Relaxed surfaces of SrAl2As2O7 (R-3c)

Miller indices refer to the conventional cell with roughly a = 5.2 Å, c = 47.2 Å. A slab's termination, or an adsorbate's site, needn't be the most stable one. Unless it was free, the lattice is the bulk crystal's, which may come from another functional.

A (0001) slab (8 Al, 8 As, 28 O and 4 Sr atoms), relaxed in r2SCAN:
48
Lattice="5.2144 0 0 0 9.0315 0 0 0 31.012" pbc="T T F"
Sr 0.084 0.106 8.357
O 3.93 1.974 9.129
O 1.281 2.251 9.075
O 4.846 4.668 9.222
O 1.614 6.406 9.225
O 2.365 9 9.205
O 4.403 7.263 9.453
Al 5.123 3.082 9.833
Al 2.754 7.453 10.001
As 2.523 1.532 10.085
As 0.219 5.975 10.195
O 5.199 2.948 11.529
O 2.615 7.579 11.681
As 2.618 4.531 13.024
As 5.205 9.015 13.103
Al 0.01 3.005 13.226
Al 2.596 7.527 13.368
O 4.694 1.466 13.946
O 1.634 3.314 13.883
O 4.149 4.252 13.896
O 2.095 5.944 13.989
O 4.194 7.885 14.044
O 1.487 8.738 14.036
Sr 2.607 1.505 15.506
Sr 0 6.021 15.506
O 3.728 3.304 16.976
O 1.02 4.157 16.968
O 3.119 6.098 17.023
O 0.521 1.544 17.066
O 1.065 7.79 17.116
O 3.58 8.729 17.129
Al 2.618 4.515 17.644
Al 5.204 0.006 17.786
As 0.01 3.027 17.909
As 2.597 7.511 17.988
O 2.599 4.463 19.331
O 0.016 0.063 19.483
As 4.995 6.067 20.817
As 2.692 1.479 20.927
Al 2.46 4.589 21.011
Al 0.091 8.96 21.179
O 0.811 4.78 21.559
O 2.85 3.042 21.807
O 3.6 5.637 21.787
O 0.368 7.374 21.79
O 3.934 0.76 21.937
O 1.284 1.036 21.883
Sr 5.13 2.905 22.655

A (0001) slab (4 Al, 4 As, 14 O and 2 Sr atoms), relaxed in r2SCAN with the first 10 atoms held:
24
Lattice="5.2144 0 0 -2.6072 4.5158 0 0 0 29.4701" pbc="T T F"
Al 0 3.011 11.755
O 0.52 1.45 12.422
O -1.612 3.341 12.422
O 1.092 4.241 12.422
Sr 2.607 1.505 13.964
O -0.52 1.561 15.506
O 1.515 3.285 15.506
O -0.996 4.185 15.506
Al 0 0 16.173
As 0 3.011 16.41
O 3.172 0.036 7.74
O 1.053 1.751 7.74
O 3.597 2.729 7.74
As 2.607 1.505 8.383
Al 0 3.011 8.356
O 0 3.011 10.077
As 0 0 11.493
O 0 0 17.884
As 2.607 1.505 19.322
Al 0 0 19.56
O 1.606 0.338 20.258
O 4.118 1.222 20.258
O 2.097 2.956 20.258
Sr 0 3.011 21.66

A (01-18) slab (12 Al, 12 As, 42 O and 6 Sr atoms), relaxed in r2SCAN:
72
Lattice="5.2144 0 0 0 19.7166 0 0 0 24.9123" pbc="T T F"
O 3.61 1.678 7.79
O 1.604 11.536 7.79
Al 5.121 2.361 8.179
O 3.209 7.664 8.19
Al 0.093 12.219 8.179
O 2.005 17.522 8.19
O 1.072 1.119 8.412
O 4.142 10.978 8.412
As 2.697 6.081 8.516
As 2.517 15.939 8.516
O 0.18 3.891 8.717
O 5.035 13.75 8.717
Sr 0.037 8.615 8.981
Sr 5.178 18.473 8.981
As 2.573 1.673 9.233
As 2.641 11.531 9.233
O 1.133 6.458 9.393
O 4.082 16.316 9.393
O 3.119 0.114 9.838
O 2.096 9.972 9.838
Al 0.057 5.162 9.877
Al 5.157 15.02 9.877
O 3.63 5.755 10.071
O 1.584 15.613 10.071
O 4.253 8.807 11.323
O 0.961 18.666 11.323
O 0.551 4.636 11.507
Al 2.629 9.497 11.456
O 4.663 14.494 11.507
Al 2.586 19.355 11.456
O 1.526 8.236 12.029
O 3.688 18.094 12.029
As 5.193 3.07 12.102
As 0.022 12.928 12.102
O 2.58 0.997 12.456
Sr 2.607 5.926 12.456
O 2.634 10.856 12.456
Sr 2.607 15.785 12.456
As 0.022 8.783 12.811
As 5.193 18.641 12.811
O 3.688 3.617 12.883
O 1.526 13.475 12.883
O 4.663 7.217 13.405
O 0.551 17.075 13.405
Al 2.586 2.356 13.456
Al 2.629 12.214 13.456
O 0.961 3.045 13.59
O 4.253 12.904 13.59
O 1.584 6.098 14.842
O 3.63 15.956 14.842
Al 5.157 6.691 15.036
Al 0.057 16.55 15.036
O 3.119 1.881 15.075
O 2.096 11.739 15.075
O 4.082 5.395 15.519
O 1.133 15.254 15.519
As 2.573 0.321 15.68
As 2.641 10.18 15.68
Sr 5.178 3.238 15.931
Sr 0.037 13.096 15.931
O 5.035 7.962 16.195
O 0.18 17.82 16.195
As 2.517 5.772 16.396
As 2.697 15.631 16.396
O 1.072 0.875 16.5
O 4.142 10.734 16.5
O 2.005 4.189 16.722
Al 0.093 9.492 16.734
O 3.209 14.048 16.722
Al 5.121 19.35 16.734
O 3.61 0.317 17.122
O 1.604 10.175 17.122

A (10-11) slab (12 Al, 12 As, 42 O and 6 Sr atoms), relaxed in r2SCAN with the first 26 atoms held:
72
Lattice="5.2144 0 0 -2.6072 15.6844 0 0 0 28.7604" pbc="T T F"
O -1.092 6.695 12.071
O 4.695 1.963 12.195
Sr 2.607 0.433 12.398
O -2.087 14.588 12.601
O -1.515 9.856 12.726
As 0 10.782 12.913
O 1.612 6.781 12.967
Al 0 6.149 13.359
O 0 4.463 13.522
Al 0 2.777 13.684
O 1.612 2.144 14.077
As 2.607 13.828 14.131
O 1.092 14.754 14.318
O 0.52 10.022 14.442
Sr 2.607 8.492 14.646
O -0.52 6.963 14.849
O 4.123 2.231 14.973
As 2.607 3.156 15.16
O -1.612 14.84 15.214
Al 0 14.208 15.607
O 0 12.522 15.769
Al 0 10.836 15.932
O -1.612 10.203 16.325
As 0 6.203 16.379
O 1.515 7.128 16.565
O 2.087 2.396 16.69
O 2.032 1.507 7.74
Sr 0.023 0.324 8.139
O 0.611 14.536 8.145
O 1.584 7.436 8.282
As 3.005 8.494 8.28
O 2.564 4.297 8.565
O 3.965 7.036 8.694
Al 2.528 5.952 8.867
Al 2.527 2.612 8.956
As 0.058 13.62 9.444
O 4.149 2.043 9.563
O -1.499 14.454 9.866
O 2.968 9.191 9.981
O 1.496 2.232 10.444
Sr 0.261 7.927 10.41
O 1.965 6.147 10.539
As -0.09 2.96 10.713
O 1.006 14.335 10.84
O 2.779 12.019 11.144
Al 2.651 13.724 11.076
Al 2.655 10.329 11.309
O 1.028 9.813 11.849
As 2.655 5.639 12.036
Sr -0.018 0.866 16.781
O 1.129 10.367 17.212
As 2.605 11.368 17.237
O 0.524 14.94 17.163
O -1.037 7.16 17.481
Al 2.549 6.619 17.957
Al 2.489 3.24 18.208
O 2.437 4.94 18.234
O 4.135 2.586 18.533
As 0.232 13.888 18.57
Sr -0.179 9.039 18.798
O 3.273 10.869 18.784
O -1.322 14.593 19.052
O 2.137 7.724 19.3
O 1.41 2.497 19.4
O 1.252 14.718 19.758
As -0.161 2.806 20.004
Al 2.716 13.885 20.079
Al 2.773 10.839 20.471
O 1.292 9.853 20.661
As 2.207 8.333 20.995
O -1.532 9.337 20.959
O 2.834 12.478 20.985

A (11-20) slab (16 Al, 16 As, 56 O and 8 Sr atoms), relaxed in r2SCAN with the first 40 atoms held:
96
Lattice="9.0315 0 0 3.0105 15.612 0 0 0 26.4446" pbc="T T F"
O 9.087 1.542 11.399
O 5.965 6.264 11.399
Sr 4.516 0 11.919
Al 7.526 2.209 11.919
As 1.505 2.445 11.919
O 7.526 3.903 11.919
As 4.516 5.361 11.919
Al 7.526 5.597 11.919
Sr 1.505 7.806 11.919
Al 4.516 10.015 11.919
As 7.526 10.251 11.919
O 4.516 11.709 11.919
As 10.537 13.167 11.919
Al 4.516 13.403 11.919
O 6.077 9.348 12.438
O 2.955 14.07 12.438
O 8.701 9.348 12.914
O 9.362 14.07 12.914
O 3.285 9.348 13.011
O 5.746 14.07 13.011
O 1.78 1.542 13.434
O 4.241 6.264 13.434
O 7.196 1.542 13.53
O 7.857 6.264 13.53
O 4.571 1.542 14.006
O 1.45 6.264 14.006
Sr 0 0 14.526
Al 3.011 2.209 14.526
As 6.021 2.445 14.526
O 3.011 3.903 14.526
As 9.032 5.361 14.526
Al 3.011 5.597 14.526
Sr 6.021 7.806 14.526
Al 9.032 10.015 14.526
As 3.011 10.251 14.526
O 9.032 11.709 14.526
As 6.021 13.167 14.526
Al 9.032 13.403 14.526
O 10.592 9.348 15.046
O 7.471 14.07 15.046
O 8.564 8.33 8.379
O 9.5 15.088 8.379
O 2.261 0.598 8.753
O 4.693 1.544 8.785
O 1.328 6.262 8.785
O 3.76 7.208 8.753
As 6.348 1.225 8.856
As 8.704 6.581 8.856
As 3.21 8.949 8.888
O 9.032 11.709 8.933
As 5.822 14.469 8.888
O 3.011 3.903 9.069
Al 9.11 9.921 9.199
Al 8.953 13.497 9.199
Al 3.155 2.163 9.299
Al 2.866 5.643 9.299
Sr 6.147 7.887 9.669
Sr 11.916 15.531 9.669
O 10.698 9.225 9.771
O 7.365 14.193 9.771
O 4.261 9.264 10.314
O 4.771 14.154 10.314
O 7.853 9.5 10.403
O 10.21 13.918 10.403
O 6.518 1.252 10.718
O 8.535 6.554 10.718
O 2.847 1.727 11.022
O 3.174 6.079 11.022
O 4.352 9.533 15.422
O 4.68 13.885 15.422
O 8.023 9.058 15.727
O 10.04 14.36 15.727
O 6.347 1.694 16.041
O 8.705 6.112 16.041
O 2.755 1.458 16.13
O 3.266 6.348 16.13
O 9.193 1.419 16.673
O 5.859 6.387 16.673
Sr 4.642 0.081 16.776
Sr 10.411 7.725 16.776
Al 4.66 9.969 17.146
Al 4.372 13.449 17.146
Al 7.605 2.115 17.245
Al 7.448 5.691 17.245
O 4.516 11.709 17.375
O 7.526 3.903 17.512
As 1.705 1.143 17.557
As 4.316 6.663 17.557
As 7.853 9.031 17.588
As 10.21 14.387 17.588
O 3.767 8.404 17.691
O 6.198 9.35 17.659
O 2.834 14.068 17.659
O 5.265 15.014 17.691
O 7.058 0.524 18.066
O 7.994 7.282 18.066
